Relaxed structures from a DFT study of the etch step (*Si)2(*SiF)Si• + CF3I(g) → (*Si)2(*SiF)SiI + CF3(g) (the dangling bond taking I from CF3I) on Si(100)-(2×1), with one F on each dimer atom

They can include metastable forms, forms that only their symmetry keeps from distorting, and reference structures, such as a clean host or a free molecule. Many lattices were held, and may come from another functional. Learned potentials proposed many of the starting structures, and made any amorphous part.

A slab (1 C, 10 F, 16 H, 1 I and 56 Si atoms, net moment 1 μB), relaxed in r2SCAN+rVV10 with the first 32 atoms held:
84
Lattice="10.8715 0 0 0 10.8715 0 0 0 27.5" pbc="T T F"
H 0.806 0.806 6.004
H 6.24 0.804 6
H 1.912 1.912 6.004
H 7.35 1.914 6
H 3.523 3.523 6.004
H 8.957 3.522 6
H 4.63 4.63 6.004
H 10.068 4.632 6
H 0.804 6.24 6
H 6.241 6.241 6.004
H 1.914 7.35 6
H 7.348 7.348 6.004
H 3.522 8.957 6
H 8.959 8.959 6.004
H 4.632 10.068 6
H 10.066 10.066 6.004
Si 0 0 6.927
Si 5.436 0 6.927
Si 2.718 2.718 6.927
Si 8.154 2.718 6.927
Si 0 5.436 6.927
Si 5.436 5.436 6.927
Si 2.718 8.154 6.927
Si 8.154 8.154 6.927
Si 4.077 1.359 8.286
Si 9.513 1.359 8.286
Si 1.359 4.077 8.286
Si 6.795 4.077 8.286
Si 4.077 6.795 8.286
Si 9.513 6.795 8.286
Si 1.359 9.513 8.286
Si 6.795 9.513 8.286
Si 8.133 0.019 9.643
Si 5.455 2.698 9.64
Si 10.851 2.738 9.641
Si 8.177 5.415 9.639
Si 2.697 5.456 9.641
Si 0.019 8.135 9.642
Si 5.417 8.174 9.642
Si 2.739 10.848 9.638
Si 1.358 1.353 10.919
Si 4.076 4.076 10.924
Si 6.803 6.796 10.922
Si 9.511 9.511 10.93
Si 6.793 1.36 11.068
Si 9.512 4.078 11.069
Si 1.357 6.796 11.067
Si 4.078 9.514 11.069
Si 2.714 2.711 12.242
Si 5.44 5.44 12.239
Si 0 0.001 12.251
Si 8.155 8.151 12.259
Si 5.433 0.005 12.463
Si 8.15 2.72 12.459
Si -0.001 5.439 12.462
Si 2.716 8.154 12.458
Si 9.569 1.306 13.72
Si 4.013 1.421 13.726
Si 1.418 4.014 13.708
Si 6.731 4.14 13.72
Si 4.139 6.736 13.707
Si 9.457 6.85 13.737
Si 6.848 9.457 13.724
Si 1.303 9.571 13.724
Si 2.209 0.506 14.929
Si 0.5 2.221 14.927
Si 4.919 3.236 14.925
Si 3.208 4.946 14.909
Si 7.643 5.94 14.929
Si 5.932 7.652 14.926
Si 10.369 8.665 14.928
Si 8.655 10.373 14.923
F 2.599 0.114 16.435
F 0.103 2.612 16.431
F 5.311 2.849 16.43
F 8.02 5.539 16.436
F 5.541 8.046 16.431
F 10.758 8.304 16.444
F 8.266 10.763 16.429
I 2.516 5.62 17.164
F 9.819 6.455 18.517
C 0.05 6.843 19.129
F 0.016 8.129 19.418
F 0.279 6.115 20.21

A slab (1 C, 10 F, 16 H, 1 I and 56 Si atoms, net moment 1 μB), relaxed in r2SCAN+rVV10 with the first 32 atoms held:
84
Lattice="10.8715 0 0 0 10.8715 0 0 0 27.5" pbc="T T F"
H 0.806 0.806 6.004
H 6.24 0.804 6
H 1.912 1.912 6.004
H 7.35 1.914 6
H 3.523 3.523 6.004
H 8.957 3.522 6
H 4.63 4.63 6.004
H 10.068 4.632 6
H 0.804 6.24 6
H 6.241 6.241 6.004
H 1.914 7.35 6
H 7.348 7.348 6.004
H 3.522 8.957 6
H 8.959 8.959 6.004
H 4.632 10.068 6
H 10.066 10.066 6.004
Si 0 0 6.927
Si 5.436 0 6.927
Si 2.718 2.718 6.927
Si 8.154 2.718 6.927
Si 0 5.436 6.927
Si 5.436 5.436 6.927
Si 2.718 8.154 6.927
Si 8.154 8.154 6.927
Si 4.077 1.359 8.286
Si 9.513 1.359 8.286
Si 1.359 4.077 8.286
Si 6.795 4.077 8.286
Si 4.077 6.795 8.286
Si 9.513 6.795 8.286
Si 1.359 9.513 8.286
Si 6.795 9.513 8.286
Si 8.134 0.019 9.644
Si 5.456 2.698 9.64
Si 10.852 2.736 9.642
Si 8.179 5.414 9.638
Si 2.697 5.456 9.641
Si 0.019 8.134 9.642
Si 5.418 8.174 9.642
Si 2.74 10.847 9.638
Si 1.358 1.35 10.92
Si 4.077 4.076 10.923
Si 6.805 6.796 10.92
Si 9.512 9.51 10.931
Si 6.794 1.36 11.067
Si 9.514 4.078 11.069
Si 1.357 6.796 11.068
Si 4.077 9.512 11.069
Si 2.715 2.709 12.239
Si 5.443 5.44 12.236
Si 8.157 8.15 12.259
Si 0.002 10.868 12.256
Si 5.433 0.004 12.459
Si 8.152 2.72 12.458
Si 0 5.438 12.464
Si 2.715 8.154 12.46
Si 9.57 1.306 13.72
Si 4.014 1.419 13.723
Si 1.423 4.013 13.704
Si 6.734 4.14 13.717
Si 4.142 6.736 13.703
Si 9.457 6.849 13.74
Si 6.848 9.458 13.721
Si 1.301 9.567 13.735
Si 2.211 0.508 14.93
Si 0.501 2.224 14.926
Si 4.925 3.233 14.919
Si 3.216 4.942 14.902
Si 7.638 5.942 14.929
Si 5.93 7.655 14.923
Si 10.362 8.661 14.939
Si 8.653 10.375 14.922
F 2.604 0.125 16.437
F 0.099 2.615 16.429
F 5.313 2.847 16.426
F 8 5.546 16.441
F 5.538 8.047 16.428
F 8.258 10.77 16.426
F 10.728 8.293 16.46
I 2.492 5.599 17.155
F 9.935 5.99 18.495
C 0.141 6.227 19.216
F 0.161 7.469 19.661
F 0.261 5.359 20.203

A slab (1 C, 10 F, 16 H, 1 I and 56 Si atoms, net moment 1 μB), relaxed in r2SCAN+rVV10 with the first 32 atoms held:
84
Lattice="10.8715 0 0 0 10.8715 0 0 0 27.5" pbc="T T F"
H 0.806 0.806 6.004
H 6.24 0.804 6
H 1.912 1.912 6.004
H 7.35 1.914 6
H 3.523 3.523 6.004
H 8.957 3.522 6
H 4.63 4.63 6.004
H 10.068 4.632 6
H 0.804 6.24 6
H 6.241 6.241 6.004
H 1.914 7.35 6
H 7.348 7.348 6.004
H 3.522 8.957 6
H 8.959 8.959 6.004
H 4.632 10.068 6
H 10.066 10.066 6.004
Si 0 0 6.927
Si 5.436 0 6.927
Si 2.718 2.718 6.927
Si 8.154 2.718 6.927
Si 0 5.436 6.927
Si 5.436 5.436 6.927
Si 2.718 8.154 6.927
Si 8.154 8.154 6.927
Si 4.077 1.359 8.286
Si 9.513 1.359 8.286
Si 1.359 4.077 8.286
Si 6.795 4.077 8.286
Si 4.077 6.795 8.286
Si 9.513 6.795 8.286
Si 1.359 9.513 8.286
Si 6.795 9.513 8.286
Si 8.133 0.02 9.643
Si 5.456 2.698 9.64
Si 10.851 2.738 9.642
Si 8.177 5.415 9.638
Si 2.698 5.456 9.641
Si 0.019 8.135 9.641
Si 5.417 8.174 9.643
Si 2.74 10.848 9.638
Si 1.358 1.351 10.918
Si 4.077 4.075 10.924
Si 6.804 6.796 10.921
Si 9.512 9.511 10.93
Si 6.793 1.361 11.069
Si 9.511 4.078 11.07
Si 1.358 6.796 11.067
Si 4.077 9.514 11.07
Si 2.714 2.709 12.24
Si 5.443 5.438 12.239
Si 0 -0.001 12.253
Si 8.156 8.152 12.258
Si 5.433 0.005 12.464
Si 8.149 2.721 12.462
Si -0.001 5.44 12.461
Si 2.716 8.155 12.459
Si 9.57 1.307 13.72
Si 4.012 1.421 13.727
Si 1.418 4.012 13.703
Si 6.733 4.141 13.726
Si 4.142 6.737 13.703
Si 9.458 6.853 13.735
Si 6.848 9.457 13.723
Si 1.301 9.569 13.729
Si 2.209 0.505 14.931
Si 0.501 2.221 14.927
Si 4.918 3.237 14.927
Si 3.207 4.947 14.901
Si 7.649 5.942 14.932
Si 5.934 7.651 14.927
Si 10.366 8.664 14.934
Si 8.654 10.374 14.922
F 2.599 0.112 16.437
F 0.106 2.612 16.432
F 5.305 2.851 16.434
F 8.038 5.55 16.439
F 5.545 8.046 16.433
F 8.261 10.77 16.426
F 10.742 8.298 16.453
I 2.485 5.667 17.138
F 10.356 6.933 19.16
C 0.768 7.107 19.399
F 1.1 8.383 19.372
F 1.13 6.539 20.535

A slab (1 C, 10 F, 16 H, 1 I and 56 Si atoms, net moment 1 μB), relaxed in r2SCAN+rVV10 with the first 32 atoms held:
84
Lattice="10.8715 0 0 0 10.8715 0 0 0 27.5" pbc="T T F"
H 0.806 0.806 6.004
H 6.24 0.804 6
H 1.912 1.912 6.004
H 7.35 1.914 6
H 3.523 3.523 6.004
H 8.957 3.522 6
H 4.63 4.63 6.004
H 10.068 4.632 6
H 0.804 6.24 6
H 6.241 6.241 6.004
H 1.914 7.35 6
H 7.348 7.348 6.004
H 3.522 8.957 6
H 8.959 8.959 6.004
H 4.632 10.068 6
H 10.066 10.066 6.004
Si 0 0 6.927
Si 5.436 0 6.927
Si 2.718 2.718 6.927
Si 8.154 2.718 6.927
Si 0 5.436 6.927
Si 5.436 5.436 6.927
Si 2.718 8.154 6.927
Si 8.154 8.154 6.927
Si 4.077 1.359 8.286
Si 9.513 1.359 8.286
Si 1.359 4.077 8.286
Si 6.795 4.077 8.286
Si 4.077 6.795 8.286
Si 9.513 6.795 8.286
Si 1.359 9.513 8.286
Si 6.795 9.513 8.286
Si 8.133 0.02 9.643
Si 5.455 2.698 9.641
Si 10.852 2.737 9.641
Si 8.177 5.415 9.639
Si 2.697 5.456 9.641
Si 0.019 8.134 9.642
Si 5.417 8.174 9.641
Si 2.739 10.848 9.639
Si 1.358 1.354 10.921
Si 4.075 4.076 10.926
Si 6.801 6.796 10.921
Si 9.511 9.512 10.93
Si 6.794 1.36 11.067
Si 9.514 4.077 11.069
Si 1.358 6.795 11.068
Si 4.077 9.511 11.069
Si 2.711 2.713 12.244
Si 5.44 5.441 12.242
Si 0 0 12.253
Si 8.153 8.152 12.256
Si 5.434 0.002 12.46
Si 8.152 2.72 12.458
Si 0 5.437 12.462
Si 2.716 8.152 12.46
Si 9.569 1.305 13.722
Si 4.014 1.418 13.72
Si 1.418 4.016 13.717
Si 6.735 4.14 13.718
Si 4.138 6.735 13.714
Si 9.456 6.851 13.73
Si 6.848 9.456 13.724
Si 1.302 9.569 13.726
Si 2.211 0.506 14.927
Si 0.501 2.219 14.93
Si 4.926 3.229 14.916
Si 3.218 4.937 14.917
Si 7.646 5.941 14.928
Si 5.934 7.651 14.929
Si 10.367 8.66 14.929
Si 8.655 10.371 14.923
F 2.604 0.118 16.433
F 0.107 2.603 16.436
F 5.32 2.837 16.419
F 8.032 5.546 16.434
F 5.548 8.045 16.435
F 10.748 8.281 16.441
F 8.266 10.761 16.43
I 2.634 5.523 17.231
C 2.322 5.747 20.46
F 1.091 5.403 20.783
F 2.586 6.99 20.815
F 3.205 4.905 20.96

A slab (1 C, 10 F, 16 H, 1 I and 56 Si atoms, net moment 1 μB), relaxed in r2SCAN+rVV10 with the first 32 atoms held:
84
Lattice="10.8715 0 0 0 10.8715 0 0 0 27.5" pbc="T T F"
H 0.806 0.806 6.004
H 6.24 0.804 6
H 1.912 1.912 6.004
H 7.35 1.914 6
H 3.523 3.523 6.004
H 8.957 3.522 6
H 4.63 4.63 6.004
H 10.068 4.632 6
H 0.804 6.24 6
H 6.241 6.241 6.004
H 1.914 7.35 6
H 7.348 7.348 6.004
H 3.522 8.957 6
H 8.959 8.959 6.004
H 4.632 10.068 6
H 10.066 10.066 6.004
Si 0 0 6.927
Si 5.436 0 6.927
Si 2.718 2.718 6.927
Si 8.154 2.718 6.927
Si 0 5.436 6.927
Si 5.436 5.436 6.927
Si 2.718 8.154 6.927
Si 8.154 8.154 6.927
Si 4.077 1.359 8.286
Si 9.513 1.359 8.286
Si 1.359 4.077 8.286
Si 6.795 4.077 8.286
Si 4.077 6.795 8.286
Si 9.513 6.795 8.286
Si 1.359 9.513 8.286
Si 6.795 9.513 8.286
Si 8.134 0.02 9.643
Si 5.456 2.697 9.639
Si 10.851 2.737 9.642
Si 8.177 5.415 9.639
Si 2.697 5.457 9.64
Si 0.019 8.135 9.641
Si 5.416 8.174 9.642
Si 2.739 10.847 9.638
Si 1.357 1.35 10.919
Si 4.077 4.076 10.921
Si 6.803 6.797 10.92
Si 9.512 9.511 10.93
Si 6.794 1.36 11.068
Si 9.511 4.076 11.069
Si 1.358 6.797 11.066
Si 4.077 9.513 11.07
Si 2.715 2.711 12.235
Si 5.444 5.437 12.237
Si 8.154 8.153 12.257
Si 0.002 10.869 12.256
Si 5.435 0.004 12.462
Si 8.149 2.719 12.462
Si 0 5.438 12.458
Si 2.717 8.154 12.46
Si 9.568 1.303 13.723
Si 4.014 1.422 13.719
Si 1.418 4.011 13.701
Si 6.732 4.139 13.723
Si 4.142 6.732 13.702
Si 9.457 6.85 13.729
Si 6.849 9.457 13.725
Si 1.305 9.567 13.733
Si 2.213 0.51 14.927
Si 0.501 2.221 14.923
Si 4.919 3.232 14.925
Si 3.208 4.942 14.9
Si 7.647 5.941 14.928
Si 5.932 7.65 14.926
Si 10.367 8.658 14.929
Si 8.657 10.368 14.926
F 2.615 0.142 16.435
F 0.11 2.613 16.428
F 5.305 2.844 16.431
F 8.034 5.547 16.434
F 5.542 8.044 16.431
F 10.737 8.283 16.446
F 8.277 10.752 16.436
I 2.514 5.67 17.137
F 1.863 9.166 18.518
C 1.49 8.068 19.145
F 0.191 8.06 19.376
F 2.176 7.897 20.262

A slab (7 F, 16 H, 1 I and 56 Si atoms), relaxed in r2SCAN+rVV10 with the first 32 atoms held:
80
Lattice="10.8715 0 0 0 10.8715 0 0 0 27.5" pbc="T T F"
H 0.806 0.806 6.004
H 6.24 0.804 6
H 1.912 1.912 6.004
H 7.35 1.914 6
H 3.523 3.523 6.004
H 8.957 3.522 6
H 4.63 4.63 6.004
H 10.068 4.632 6
H 0.804 6.24 6
H 6.241 6.241 6.004
H 1.914 7.35 6
H 7.348 7.348 6.004
H 3.522 8.957 6
H 8.959 8.959 6.004
H 4.632 10.068 6
H 10.066 10.066 6.004
Si 0 0 6.927
Si 5.436 0 6.927
Si 2.718 2.718 6.927
Si 8.154 2.718 6.927
Si 0 5.436 6.927
Si 5.436 5.436 6.927
Si 2.718 8.154 6.927
Si 8.154 8.154 6.927
Si 4.077 1.359 8.286
Si 9.513 1.359 8.286
Si 1.359 4.077 8.286
Si 6.795 4.077 8.286
Si 4.077 6.795 8.286
Si 9.513 6.795 8.286
Si 1.359 9.513 8.286
Si 6.795 9.513 8.286
Si 8.133 0.02 9.642
Si 5.455 2.698 9.64
Si 10.851 2.737 9.642
Si 8.177 5.415 9.639
Si 2.698 5.456 9.641
Si 0.019 8.134 9.641
Si 5.417 8.174 9.642
Si 2.739 10.848 9.639
Si 1.357 1.352 10.921
Si 4.076 4.075 10.925
Si 6.801 6.795 10.921
Si 9.511 9.511 10.929
Si 6.793 1.36 11.067
Si 9.512 4.076 11.069
Si 1.358 6.795 11.066
Si 4.077 9.512 11.069
Si 2.713 2.712 12.242
Si 5.441 5.439 12.242
Si 8.154 8.152 12.256
Si -0.001 10.87 12.253
Si 5.433 0.003 12.46
Si 8.15 2.72 12.46
Si 0 5.437 12.46
Si 2.716 8.153 12.46
Si 9.568 1.304 13.72
Si 4.014 1.419 13.723
Si 1.417 4.015 13.711
Si 6.733 4.139 13.723
Si 4.138 6.734 13.71
Si 9.457 6.85 13.731
Si 6.848 9.456 13.723
Si 1.301 9.567 13.727
Si 2.21 0.505 14.926
Si 0.499 2.219 14.926
Si 4.92 3.233 14.924
Si 3.209 4.943 14.916
Si 7.647 5.94 14.93
Si 5.933 7.652 14.927
Si 10.365 8.661 14.931
Si 8.654 10.372 14.922
F 2.6 0.117 16.433
F 0.103 2.605 16.431
F 5.311 2.844 16.429
F 8.036 5.547 16.436
F 5.544 8.047 16.432
F 10.739 8.289 16.447
F 8.266 10.761 16.429
I 2.561 5.583 17.187
